Relaxed structures from a DFT study of these cases:
- interstitial H in Ni2Si (Pnma)
- off-center H on Si's site in Ni2Si (Pnma)
- off-center H on Ni's site in Ni2Si (Pnma)

They can include metastable forms and reference structures, such as a clean host or a free molecule. Learned potentials proposed many of the starting structures, and made any amorphous part.

A periodic cell (HNi128Si64), relaxed in r2SCAN:
193
Lattice="0 0 -14.0234 -9.8574 -7.398 -7.0117 -9.8574 7.398 7.0117" pbc="T T T"
Ni -10.696 -6.47 -17.945
Ni -9.012 -4.621 -17.11
Si -11.287 -4.62 -16.732
Si -6.36 -4.622 -16.729
Ni -12.532 -2.772 -16.085
Ni -7.6 -2.771 -16.085
Ni -10.061 -6.471 -15.477
Ni -14.999 -2.773 -15.47
Ni -10.064 -2.771 -15.471
Ni -5.138 -2.773 -15.471
Si -8.82 -4.62 -14.828
Si -13.754 -0.925 -14.827
Si -8.819 -0.925 -14.826
Si -3.906 -0.925 -14.818
Ni -11.484 -4.609 -14.453
Ni -6.547 -4.623 -14.444
Ni -16.41 -0.925 -14.445
Ni -11.48 -0.925 -14.444
Ni -6.545 -0.925 -14.441
Ni -1.639 -0.925 -14.365
Ni -13.164 -2.772 -13.605
Ni -8.233 -2.774 -13.604
Si -10.889 -6.45 -13.258
Si -15.823 -2.774 -13.223
Si -10.889 -2.773 -13.221
Si -5.958 -2.774 -13.221
Ni -9.647 -4.627 -12.579
Ni -14.578 -0.925 -12.581
Ni -9.647 -0.925 -12.579
Ni -4.72 -0.925 -12.568
Ni -12.109 -4.627 -11.964
Ni -7.18 -4.614 -11.968
Ni -17.04 -0.925 -11.968
Ni -12.112 -0.925 -11.966
Ni -7.184 -0.925 -11.963
Ni -2.261 -0.925 -11.932
Si -13.353 -2.774 -11.322
Si -8.428 -2.773 -11.32
Si -18.281 0.928 -11.322
Si -13.353 0.925 -11.322
Si -8.428 0.923 -11.32
Si -3.501 0.927 -11.312
Ni -10.709 -6.491 -10.939
Ni -15.628 -2.774 -10.94
Ni -10.701 -2.774 -10.938
Ni -5.773 -2.773 -10.935
Ni -15.628 0.925 -10.94
Ni -10.701 0.925 -10.938
Ni -5.773 0.924 -10.935
Ni -9.017 -4.626 -10.101
Ni -13.942 -0.925 -10.101
Ni -9.016 -0.925 -10.098
Ni -4.09 -0.925 -10.088
Ni -13.946 2.767 -10.099
Ni -9.017 2.776 -10.101
Ni -4.089 2.776 -10.095
Si -11.286 -4.622 -9.716
Si -6.363 -4.624 -9.715
Si -16.215 -0.925 -9.719
Si -11.289 -0.925 -9.717
Si -6.363 -0.925 -9.714
Si -1.423 -0.925 -9.712
Si -11.286 2.772 -9.716
Si -6.363 2.774 -9.715
Ni -12.531 -2.772 -9.072
Ni -7.604 -2.774 -9.072
Ni -17.456 0.926 -9.077
Ni -12.531 0.923 -9.072
Ni -7.604 0.925 -9.072
Ni -2.671 0.927 -9.069
Ni -12.54 4.604 -9.068
Ni -7.609 4.626 -9.071
Ni -10.079 -6.485 -8.451
Ni -14.994 -2.776 -8.461
Ni -10.067 -2.774 -8.459
Ni -5.139 -2.774 -8.456
Ni -14.994 0.926 -8.461
Ni -10.067 0.924 -8.459
Ni -5.139 0.925 -8.456
Ni -10.079 4.636 -8.451
Si -8.83 -4.625 -7.816
Si -13.755 -0.925 -7.815
Si -8.825 -0.925 -7.814
Si -3.896 -0.925 -7.809
Si -13.756 2.773 -7.811
Si -8.83 2.776 -7.816
Si -3.901 2.776 -7.813
Si -8.824 6.473 -7.81
Ni -11.479 -4.621 -7.43
Ni -6.554 -4.624 -7.432
Ni -16.393 -0.925 -7.431
Ni -11.481 -0.925 -7.433
Ni -6.551 -0.925 -7.43
Ni -1.622 -0.925 -7.439
Ni -11.479 2.771 -7.43
Ni -6.554 2.774 -7.432
Ni -13.165 -2.773 -6.593
Ni -8.237 -2.774 -6.594
Ni -18.09 0.926 -6.599
Ni -13.165 0.924 -6.593
Ni -8.237 0.925 -6.594
Ni -3.307 0.928 -6.591
Ni -13.169 4.622 -6.584
Ni -8.242 4.622 -6.594
Si -10.89 -6.46 -6.195
Si -15.817 -2.776 -6.21
Si -10.892 -2.772 -6.211
Si -5.964 -2.775 -6.209
Si -15.817 0.926 -6.21
Si -10.892 0.922 -6.211
Si -5.964 0.926 -6.209
Si -10.89 4.611 -6.195
Ni -9.646 -4.616 -5.563
Ni -14.577 -0.925 -5.564
Ni -9.648 -0.925 -5.567
Ni -4.725 -0.925 -5.565
Ni -14.576 2.772 -5.563
Ni -9.646 2.767 -5.563
Ni -4.72 2.777 -5.567
Ni -9.649 6.473 -5.558
Ni -7.183 -4.622 -4.954
Ni -17.041 -0.925 -4.95
Ni -12.113 -0.925 -4.952
Ni -2.275 -0.925 -4.978
Ni -7.183 2.773 -4.954
Ni -12.113 -4.623 -4.95
Ni -7.185 -0.925 -4.949
Ni -12.113 2.773 -4.95
Si -13.358 -2.773 -4.309
Si -8.425 -2.772 -4.308
Si -18.259 0.936 -4.309
Si -13.358 0.924 -4.309
Si -8.425 0.923 -4.308
Si -3.502 0.932 -4.308
Si -13.359 4.621 -4.3
Si -8.423 4.621 -4.311
Ni -15.634 -2.776 -3.925
Ni -10.699 -2.772 -3.927
Ni -5.77 -2.773 -3.926
Ni -15.634 0.926 -3.925
Ni -10.699 0.923 -3.927
Ni -5.77 0.924 -3.926
Ni -10.696 4.62 -3.922
Ni -13.945 -0.925 -3.086
Ni -9.016 -0.925 -3.086
Ni -4.065 -0.925 -3.088
Ni -13.946 2.772 -3.084
Ni -9.012 2.771 -3.087
Ni -4.089 2.781 -3.087
Ni -9.01 6.473 -3.099
Si -16.217 -0.925 -2.703
Si -11.288 -0.925 -2.705
Si -6.349 -0.925 -2.703
Si -11.287 2.771 -2.708
Si -6.36 2.773 -2.706
Si -1.484 -0.925 -2.563
Ni -17.467 0.922 -2.059
Ni -12.532 0.923 -2.062
Ni -7.6 0.921 -2.062
Ni -2.682 0.945 -2.056
Ni -12.529 4.622 -2.057
Ni -7.599 4.623 -2.065
Ni -10.061 4.621 -1.454
Ni -14.999 0.924 -1.446
Ni -10.064 0.921 -1.448
Ni -5.138 0.924 -1.447
Si -13.758 2.772 -0.801
Si -8.82 2.771 -0.804
Si -3.898 2.775 -0.799
Si -8.796 6.473 -0.837
Ni -11.484 2.76 -0.43
Ni -6.547 2.773 -0.421
Ni -18.099 0.926 0.418
Ni -13.164 0.923 0.418
Ni -8.233 0.924 0.419
Ni -3.312 0.927 0.428
Ni -13.165 4.62 0.42
Ni -8.232 4.623 0.412
Si -15.823 0.924 0.801
Si -10.889 0.923 0.802
Si -5.958 0.924 0.803
Si -10.889 4.601 0.766
Ni -14.578 2.772 1.445
Ni -9.647 2.777 1.445
Ni -4.718 2.776 1.449
Ni -9.63 6.473 1.391
Ni -12.109 2.778 2.059
Ni -7.18 2.764 2.056
Si -13.359 4.616 2.704
Si -8.401 4.612 2.702
H -10.574 6.473 2.717
Ni -10.709 4.642 3.084
Ni -9.026 6.473 3.92

A periodic cell (HNi128Si63), relaxed in r2SCAN:
192
Lattice="0 0 -14.0234 -9.8574 -7.398 -7.0117 -9.8574 7.398 7.0117" pbc="T T T"
Ni -10.694 -6.471 -17.955
Ni -9.016 -4.624 -17.11
Si -11.29 -4.625 -16.726
Si -6.358 -4.617 -16.724
Ni -12.53 -2.774 -16.078
Ni -7.605 -2.774 -16.087
Ni -10.071 -6.482 -15.476
Ni -14.997 -2.774 -15.466
Ni -10.069 -2.774 -15.469
Ni -5.15 -2.774 -15.457
Si -8.832 -4.627 -14.825
Si -13.747 -0.92 -14.825
Si -8.832 -0.921 -14.825
Si -3.898 -0.923 -14.825
Ni -1.621 -0.927 -14.453
Ni -11.472 -4.633 -14.439
Ni -6.559 -4.625 -14.439
Ni -16.408 -0.923 -14.443
Ni -11.472 -0.915 -14.439
Ni -6.559 -0.923 -14.439
Ni -13.161 -2.774 -13.603
Ni -8.243 -2.774 -13.603
Si -10.875 -6.503 -13.23
Si -15.817 -2.774 -13.22
Si -10.887 -2.774 -13.224
Si -5.971 -2.774 -13.213
Ni -9.649 -4.632 -12.578
Ni -14.573 -0.919 -12.582
Ni -9.649 -0.916 -12.578
Ni -4.723 -0.923 -12.574
Ni -12.112 -4.626 -11.963
Ni -7.186 -4.63 -11.957
Ni -17.038 -0.926 -11.962
Ni -12.112 -0.922 -11.963
Ni -7.186 -0.918 -11.957
Ni -2.255 -0.923 -11.968
Si -13.355 -2.774 -11.321
Si -8.427 -2.774 -11.318
Si -18.278 0.924 -11.319
Si -13.369 0.92 -11.317
Si -8.436 0.946 -11.329
Si -3.498 0.923 -11.32
Ni -10.699 -6.473 -10.94
Ni -15.628 -2.774 -10.936
Ni -10.7 -2.774 -10.941
Ni -5.769 -2.774 -10.93
Ni -15.633 0.929 -10.936
Ni -10.699 0.925 -10.94
Ni -5.768 0.931 -10.935
Ni -9.014 -4.632 -10.102
Ni -13.955 -0.928 -10.096
Ni -9.014 -0.917 -10.102
Ni -4.083 -0.926 -10.088
Ni -13.948 2.779 -10.098
Ni -9.043 2.782 -10.093
Ni -4.08 2.775 -10.098
Si -11.288 -4.625 -9.717
Si -6.357 -4.627 -9.714
Si -16.227 -0.924 -9.712
Si -11.288 -0.923 -9.717
Si -6.357 -0.921 -9.714
Si -1.426 -0.916 -9.722
Si -11.31 2.787 -9.738
Si -6.35 2.781 -9.713
Ni -12.535 -2.774 -9.075
Ni -7.602 -2.774 -9.075
Ni -17.463 0.931 -9.067
Ni -12.536 0.928 -9.077
Ni -7.603 0.934 -9.079
Ni -2.673 0.925 -9.076
Ni -12.547 4.624 -9.052
Ni -7.61 4.624 -9.104
Ni -10.068 -6.472 -8.458
Ni -10.068 -2.774 -8.462
Ni -10.068 0.924 -8.458
Ni -5.133 0.915 -8.452
Ni -10.075 4.624 -8.476
Ni -15.004 -2.774 -8.449
Ni -5.125 -2.774 -8.442
Ni -15.004 0.918 -8.449
Si -8.824 -4.626 -7.818
Si -13.75 -0.925 -7.815
Si -8.824 -0.922 -7.818
Si -3.868 -0.939 -7.797
Si -13.755 2.773 -7.813
Si -8.825 2.778 -7.817
Si -3.889 2.769 -7.813
Si -8.825 6.469 -7.817
Ni -11.479 -4.624 -7.434
Ni -6.553 -4.62 -7.433
Ni -1.582 -0.974 -7.42
Ni -16.436 -0.924 -7.431
Ni -11.479 -0.925 -7.434
Ni -6.553 -0.928 -7.433
Ni -11.478 2.776 -7.442
Ni -6.55 2.773 -7.431
Ni -13.164 -2.774 -6.592
Ni -8.24 -2.774 -6.594
Ni -18.096 0.919 -6.595
Ni -13.164 0.925 -6.593
Ni -8.231 0.926 -6.593
Ni -3.291 0.916 -6.593
Ni -13.167 4.624 -6.587
Ni -8.23 4.624 -6.596
Si -10.889 -6.477 -6.215
Si -15.821 -2.774 -6.21
Si -10.888 -2.774 -6.212
Si -5.971 -2.774 -6.206
Si -15.828 0.919 -6.205
Si -10.889 0.928 -6.215
Si -5.958 0.918 -6.209
Si -10.888 4.624 -6.221
Ni -9.644 -4.625 -5.569
Ni -14.577 -0.923 -5.568
Ni -9.644 -0.923 -5.569
Ni -4.705 -0.945 -5.579
Ni -14.58 2.772 -5.562
Ni -9.645 2.777 -5.568
Ni -4.716 2.769 -5.57
Ni -9.645 6.471 -5.568
Ni -12.11 -4.627 -4.956
Ni -12.11 -0.921 -4.956
Ni -2.26 -0.867 -4.967
Ni -12.112 2.772 -4.957
Ni -7.181 2.776 -4.95
Ni -7.175 -4.617 -4.948
Ni -17.04 -0.949 -4.935
Ni -7.175 -0.931 -4.948
Si -13.338 -2.774 -4.307
Si -8.429 -2.774 -4.31
Si -18.293 0.904 -4.317
Si -13.355 0.927 -4.308
Si -8.421 0.926 -4.307
Si -3.511 0.929 -4.305
Si -13.354 4.624 -4.307
Si -8.428 4.624 -4.304
Ni -15.599 -2.774 -3.93
Ni -10.702 -2.774 -3.926
Ni -5.728 -2.774 -3.93
Ni -15.625 0.919 -3.924
Ni -10.694 0.922 -3.932
Ni -5.776 0.921 -3.924
Ni -10.703 4.624 -3.935
Ni -13.937 -0.926 -3.086
Ni -9.016 -0.924 -3.086
Ni -4.091 -0.93 -3.086
Ni -13.94 2.775 -3.077
Ni -9.006 2.773 -3.075
Ni -4.097 2.778 -3.085
Ni -9.006 6.474 -3.075
Si -16.207 -0.932 -2.701
Si -11.29 -0.923 -2.703
Si -6.358 -0.931 -2.701
Si -1.452 -0.937 -2.726
Si -11.283 2.766 -2.71
Si -6.369 2.774 -2.7
Ni -17.46 0.915 -2.067
Ni -12.53 0.925 -2.065
Ni -7.606 0.919 -2.055
Ni -2.679 0.922 -2.065
Ni -12.529 4.624 -2.061
Ni -7.607 4.624 -2.052
Ni -10.071 0.934 -1.453
Ni -10.063 4.624 -1.485
Ni -14.99 0.934 -1.44
Ni -5.147 0.931 -1.438
Si -13.725 2.788 -0.785
Si -8.882 2.799 -0.756
Si -3.893 2.774 -0.803
Si -8.882 6.449 -0.756
Ni -11.44 2.823 -0.408
Ni -6.579 2.774 -0.42
H -11.446 4.624 -0.355
Ni -18.088 0.924 0.418
Ni -13.148 0.933 0.419
Ni -8.238 0.93 0.417
Ni -3.306 0.925 0.419
Ni -8.215 4.624 0.431
Ni -13.039 4.624 0.451
Si -15.815 0.932 0.802
Si -5.971 0.93 0.806
Si -10.875 0.955 0.793
Ni -14.563 2.794 1.433
Ni -4.72 2.772 1.444
Ni -9.651 2.786 1.48
Ni -9.651 6.461 1.48
Ni -12.117 2.716 2.045
Ni -7.183 2.799 2.077
Si -13.278 4.624 2.696
Si -8.543 4.624 2.669
Ni -10.797 4.624 3.023
Ni -9.043 6.466 3.93

A periodic cell (HNi128Si63), relaxed in r2SCAN:
192
Lattice="0 0 -14.0234 -9.8574 -7.398 -7.0117 -9.8574 7.398 7.0117" pbc="T T T"
Ni -10.697 -6.483 -17.945
Ni -9.015 -4.626 -17.107
Si -11.29 -4.628 -16.728
Si -6.369 -4.622 -16.724
Ni -12.531 -2.773 -16.082
Ni -7.606 -2.772 -16.085
Ni -10.069 -6.479 -15.472
Ni -14.996 -2.775 -15.471
Ni -10.068 -2.772 -15.467
Ni -5.147 -2.776 -15.462
Si -8.831 -4.626 -14.821
Si -13.752 -0.916 -14.828
Si -8.825 -0.923 -14.825
Si -3.899 -0.924 -14.832
Ni -11.478 -4.62 -14.444
Ni -6.561 -4.626 -14.438
Ni -16.4 -0.92 -14.446
Ni -11.477 -0.915 -14.442
Ni -6.553 -0.923 -14.439
Ni -1.625 -0.927 -14.448
Ni -13.166 -2.772 -13.606
Ni -8.238 -2.772 -13.601
Si -10.868 -6.467 -13.231
Si -15.814 -2.774 -13.224
Si -10.892 -2.768 -13.222
Si -5.966 -2.775 -13.214
Ni -9.646 -4.617 -12.573
Ni -14.573 -0.918 -12.581
Ni -9.647 -0.913 -12.58
Ni -4.72 -0.923 -12.576
Ni -12.11 -4.62 -11.961
Ni -7.185 -4.628 -11.957
Ni -17.037 -0.927 -11.969
Ni -12.111 -0.923 -11.963
Ni -7.182 -0.917 -11.957
Ni -2.253 -0.927 -11.958
Si -13.356 -2.772 -11.322
Si -8.424 -2.771 -11.316
Si -18.281 0.924 -11.321
Si -13.373 0.917 -11.319
Si -8.437 0.944 -11.33
Si -3.491 0.92 -11.317
Ni -10.698 -6.473 -10.94
Ni -15.628 -2.775 -10.939
Ni -10.698 -2.771 -10.938
Ni -5.768 -2.774 -10.93
Ni -15.638 0.926 -10.936
Ni -10.699 0.922 -10.941
Ni -5.761 0.928 -10.935
Ni -9.014 -4.627 -10.096
Ni -13.956 -0.929 -10.096
Ni -9.012 -0.916 -10.1
Ni -4.086 -0.927 -10.09
Ni -13.962 2.769 -10.093
Ni -9.042 2.781 -10.094
Ni -4.077 2.772 -10.098
Si -11.288 -4.625 -9.716
Si -6.357 -4.625 -9.713
Si -16.228 -0.926 -9.715
Si -11.287 -0.922 -9.715
Si -6.356 -0.922 -9.712
Si -1.416 -0.936 -9.69
Si -11.308 2.786 -9.743
Si -6.344 2.778 -9.713
Ni -12.535 -2.773 -9.074
Ni -7.601 -2.772 -9.072
Ni -17.466 0.925 -9.062
Ni -12.537 0.928 -9.079
Ni -7.599 0.936 -9.08
Ni -2.667 0.915 -9.071
Ni -12.546 4.622 -9.066
Ni -7.608 4.622 -9.1
Ni -10.069 -6.475 -8.456
Ni -15.004 -2.778 -8.452
Ni -10.068 -2.774 -8.46
Ni -10.068 0.926 -8.458
Ni -10.076 4.627 -8.48
Ni -5.121 -2.771 -8.439
Ni -15.006 0.916 -8.447
Ni -5.125 0.897 -8.446
Si -8.827 -4.626 -7.813
Si -3.818 -0.954 -7.801
Si -13.751 -0.925 -7.815
Si -8.828 -0.922 -7.816
Si -13.755 2.771 -7.812
Si -8.822 2.779 -7.818
Si -3.895 2.766 -7.813
Si -8.82 6.468 -7.819
Ni -11.477 -4.625 -7.432
Ni -6.558 -4.616 -7.434
Ni -1.546 -0.974 -7.391
Ni -16.434 -0.927 -7.433
Ni -11.479 -0.924 -7.433
Ni -6.561 -0.931 -7.434
Ni -11.479 2.777 -7.444
Ni -6.545 2.769 -7.434
Ni -13.164 -2.775 -6.592
Ni -8.242 -2.774 -6.592
Ni -18.114 0.909 -6.59
Ni -13.162 0.924 -6.593
Ni -8.231 0.926 -6.595
Ni -3.285 0.919 -6.589
Ni -13.167 4.624 -6.589
Ni -8.227 4.623 -6.598
Si -10.89 -6.478 -6.208
Si -15.817 -2.778 -6.214
Si -10.888 -2.774 -6.211
Si -5.969 -2.775 -6.209
Si -15.838 0.919 -6.205
Si -10.89 0.93 -6.213
Si -5.958 0.916 -6.212
Si -10.888 4.622 -6.223
Ni -9.645 -4.627 -5.565
Ni -14.581 -0.922 -5.57
Ni -9.646 -0.922 -5.568
Ni -4.712 -0.942 -5.588
Ni -14.58 2.77 -5.565
Ni -9.643 2.776 -5.572
Ni -4.715 2.769 -5.57
Ni -9.644 6.469 -5.573
Ni -12.109 -4.628 -4.954
Ni -7.178 -4.621 -4.952
Ni -12.111 -0.921 -4.954
Ni -2.273 -0.884 -4.955
Ni -12.112 2.773 -4.951
Ni -7.18 2.774 -4.956
Ni -17.052 -0.942 -4.941
Ni -7.178 -0.929 -4.948
Si -13.344 -2.774 -4.307
Si -8.429 -2.775 -4.308
Si -18.289 0.913 -4.308
Si -13.357 0.928 -4.308
Si -8.424 0.925 -4.309
Si -3.517 0.938 -4.308
Si -13.354 4.622 -4.305
Si -8.426 4.621 -4.306
Ni -15.609 -2.773 -3.933
Ni -10.701 -2.775 -3.925
Ni -5.748 -2.777 -3.929
Ni -15.629 0.92 -3.923
Ni -10.697 0.932 -3.927
Ni -5.778 0.921 -3.925
Ni -10.702 4.621 -3.942
Ni -13.942 -0.925 -3.088
Ni -9.018 -0.924 -3.086
Ni -4.086 -0.93 -3.098
Ni -13.945 2.775 -3.078
Ni -8.997 2.77 -3.078
Ni -4.097 2.78 -3.083
Ni -8.999 6.473 -3.087
Si -16.211 -0.929 -2.703
Si -11.29 -0.923 -2.706
Si -6.354 -0.93 -2.701
Si -1.438 -0.939 -2.714
Si -11.276 2.779 -2.686
Si -6.37 2.773 -2.703
Ni -17.458 0.918 -2.061
Ni -12.53 0.925 -2.069
Ni -7.604 0.916 -2.056
Ni -2.678 0.92 -2.068
Ni -7.604 4.623 -2.055
Ni -12.527 4.623 -2.049
Ni -10.066 0.921 -1.459
Ni -10.06 4.621 -1.519
Ni -5.145 0.933 -1.439
Ni -14.984 0.951 -1.438
Si -13.682 2.802 -0.789
Si -8.904 2.804 -0.754
Si -3.89 2.773 -0.803
Si -8.874 6.437 -0.778
Ni -11.422 2.814 -0.403
Ni -6.588 2.771 -0.424
Ni -18.089 0.923 0.418
Ni -13.15 0.931 0.418
Ni -8.237 0.932 0.413
Ni -3.305 0.923 0.419
Ni -8.208 4.618 0.428
Ni -13.039 4.614 0.457
Si -15.815 0.934 0.8
Si -5.97 0.931 0.805
Si -10.875 0.953 0.789
H -11.083 5.575 1.136
Ni -14.565 2.791 1.429
Ni -4.718 2.771 1.444
Ni -9.648 2.782 1.483
Ni -9.66 6.439 1.463
Ni -12.12 2.711 2.043
Ni -7.177 2.789 2.076
Si -13.316 4.603 2.696
Si -8.519 4.617 2.677
Ni -10.793 4.617 3.006
Ni -9.033 6.468 3.925

A periodic cell (HNi128Si63), relaxed in r2SCAN:
192
Lattice="0 0 -14.0234 -9.8574 -7.398 -7.0117 -9.8574 7.398 7.0117" pbc="T T T"
Ni -10.697 -6.48 -17.951
Ni -9.018 -4.624 -17.11
Si -11.29 -4.626 -16.729
Si -6.354 -4.619 -16.725
Ni -12.531 -2.775 -16.082
Ni -7.606 -2.776 -16.085
Ni -10.067 -6.47 -15.482
Ni -14.996 -2.774 -15.471
Ni -10.068 -2.777 -15.468
Ni -5.147 -2.773 -15.462
Si -8.825 -4.626 -14.825
Si -13.752 -0.916 -14.825
Si -8.831 -0.923 -14.821
Si -3.897 -0.922 -14.824
Ni -1.621 -0.927 -14.455
Ni -11.477 -4.634 -14.441
Ni -6.553 -4.625 -14.439
Ni -16.402 -0.92 -14.446
Ni -11.478 -0.929 -14.443
Ni -6.56 -0.922 -14.439
Ni -13.165 -2.777 -13.606
Ni -8.238 -2.777 -13.601
Si -10.876 -6.502 -13.234
Si -15.815 -2.774 -13.224
Si -10.891 -2.781 -13.222
Si -5.966 -2.774 -13.215
Ni -9.647 -4.635 -12.58
Ni -14.573 -0.92 -12.581
Ni -9.646 -0.931 -12.573
Ni -4.723 -0.92 -12.576
Ni -12.111 -4.626 -11.963
Ni -7.183 -4.631 -11.957
Ni -17.037 -0.925 -11.967
Ni -12.11 -0.928 -11.962
Ni -7.185 -0.92 -11.957
Ni -2.255 -0.923 -11.963
Si -13.356 -2.776 -11.322
Si -8.424 -2.777 -11.316
Si -18.282 0.925 -11.321
Si -13.374 0.911 -11.319
Si -8.431 0.936 -11.32
Si -3.5 0.922 -11.32
Ni -10.699 -6.471 -10.941
Ni -15.628 -2.774 -10.939
Ni -10.698 -2.778 -10.938
Ni -5.768 -2.775 -10.931
Ni -15.635 0.928 -10.937
Ni -10.698 0.924 -10.94
Ni -5.772 0.93 -10.935
Ni -9.012 -4.633 -10.1
Ni -13.953 -0.93 -10.095
Ni -9.014 -0.922 -10.096
Ni -4.087 -0.926 -10.09
Ni -13.943 2.78 -10.109
Ni -9.033 2.78 -10.098
Ni -4.085 2.775 -10.1
Si -11.287 -4.626 -9.715
Si -6.356 -4.627 -9.712
Si -16.227 -0.924 -9.715
Si -11.288 -0.924 -9.716
Si -6.357 -0.924 -9.713
Si -1.419 -0.929 -9.697
Si -11.295 2.788 -9.725
Si -6.354 2.778 -9.715
Ni -12.534 -2.775 -9.074
Ni -7.601 -2.776 -9.072
Ni -17.461 0.933 -9.068
Ni -12.535 0.93 -9.079
Ni -7.6 0.931 -9.073
Ni -2.672 0.925 -9.08
Ni -12.545 4.625 -9.066
Ni -7.608 4.625 -9.099
Ni -10.068 -6.474 -8.458
Ni -15.004 -2.77 -8.452
Ni -10.068 -2.774 -8.46
Ni -15.002 0.917 -8.451
Ni -10.068 0.927 -8.456
Ni -10.075 4.621 -8.48
Ni -5.121 -2.777 -8.441
Ni -5.127 0.899 -8.45
Si -8.827 -4.626 -7.816
Si -3.826 -0.952 -7.8
Si -13.748 -0.924 -7.814
Si -8.826 -0.923 -7.813
Si -13.756 2.773 -7.82
Si -8.821 2.779 -7.819
Si -3.895 2.766 -7.817
Si -8.823 6.469 -7.818
Ni -11.479 -4.624 -7.433
Ni -6.56 -4.617 -7.434
Ni -1.565 -0.965 -7.415
Ni -16.445 -0.922 -7.436
Ni -11.477 -0.923 -7.432
Ni -6.557 -0.932 -7.434
Ni -11.482 2.776 -7.436
Ni -6.544 2.77 -7.434
Ni -13.165 -2.774 -6.592
Ni -8.24 -2.774 -6.591
Ni -18.095 0.918 -6.598
Ni -13.163 0.927 -6.592
Ni -8.231 0.926 -6.594
Ni -3.293 0.919 -6.593
Ni -13.166 4.624 -6.589
Ni -8.228 4.624 -6.598
Si -10.89 -6.478 -6.212
Si -15.817 -2.77 -6.214
Si -10.889 -2.774 -6.211
Si -5.967 -2.774 -6.209
Si -15.827 0.918 -6.207
Si -10.89 0.929 -6.208
Si -5.958 0.916 -6.212
Si -10.888 4.626 -6.223
Ni -9.646 -4.626 -5.568
Ni -14.575 -0.922 -5.568
Ni -9.645 -0.922 -5.565
Ni -4.708 -0.94 -5.581
Ni -14.577 2.772 -5.564
Ni -9.644 2.778 -5.573
Ni -4.716 2.768 -5.57
Ni -9.643 6.471 -5.571
Ni -12.111 -4.628 -4.953
Ni -12.109 -0.92 -4.953
Ni -7.178 -0.928 -4.952
Ni -2.263 -0.862 -4.968
Ni -7.18 2.776 -4.957
Ni -7.178 -4.619 -4.949
Ni -17.035 -0.939 -4.937
Ni -12.11 2.777 -4.946
Si -13.345 -2.774 -4.307
Si -8.428 -2.774 -4.308
Si -18.295 0.906 -4.318
Si -13.348 0.93 -4.305
Si -8.424 0.926 -4.309
Si -3.516 0.932 -4.307
Si -13.354 4.625 -4.305
Si -8.427 4.627 -4.306
Ni -15.61 -2.776 -3.933
Ni -10.701 -2.773 -3.925
Ni -5.748 -2.772 -3.929
Ni -15.619 0.921 -3.923
Ni -10.697 0.934 -3.922
Ni -5.781 0.923 -3.924
Ni -10.703 4.626 -3.942
Ni -13.935 -0.923 -3.086
Ni -9.016 -0.922 -3.084
Ni -4.104 -0.919 -3.081
Ni -13.943 2.777 -3.078
Ni -9 2.774 -3.087
Ni -4.098 2.778 -3.084
Ni -8.998 6.478 -3.078
Si -16.203 -0.929 -2.701
Si -11.29 -0.921 -2.705
Si -6.369 -0.927 -2.701
Si -1.45 -0.936 -2.731
Si -11.273 2.785 -2.678
Si -6.37 2.776 -2.703
Ni -17.457 0.914 -2.068
Ni -12.525 0.934 -2.059
Ni -7.608 0.924 -2.051
Ni -2.679 0.922 -2.067
Ni -7.604 4.624 -2.055
Ni -12.527 4.625 -2.049
Ni -10.06 4.626 -1.518
Ni -10.069 0.93 -1.448
Ni -5.148 0.933 -1.436
Ni -14.982 0.951 -1.435
Si -13.676 2.803 -0.789
Si -8.873 2.81 -0.778
Si -3.894 2.775 -0.803
Si -8.904 6.443 -0.754
Ni -11.404 2.825 -0.379
Ni -6.575 2.777 -0.421
Ni -18.088 0.924 0.417
Ni -13.144 0.931 0.423
Ni -8.255 0.94 0.421
Ni -3.305 0.925 0.419
Ni -8.208 4.629 0.428
Ni -13.044 4.634 0.456
Si -15.816 0.933 0.8
Si -10.869 0.919 0.792
Si -5.98 0.931 0.806
H -11.08 3.672 1.138
Ni -14.57 2.79 1.425
Ni -4.724 2.772 1.442
Ni -9.659 2.808 1.463
Ni -9.648 6.465 1.483
Ni -12.13 2.735 2.057
Ni -7.194 2.791 2.07
Si -13.316 4.645 2.697
Si -8.517 4.63 2.677
Ni -10.792 4.631 3.007
Ni -9.041 6.467 3.93
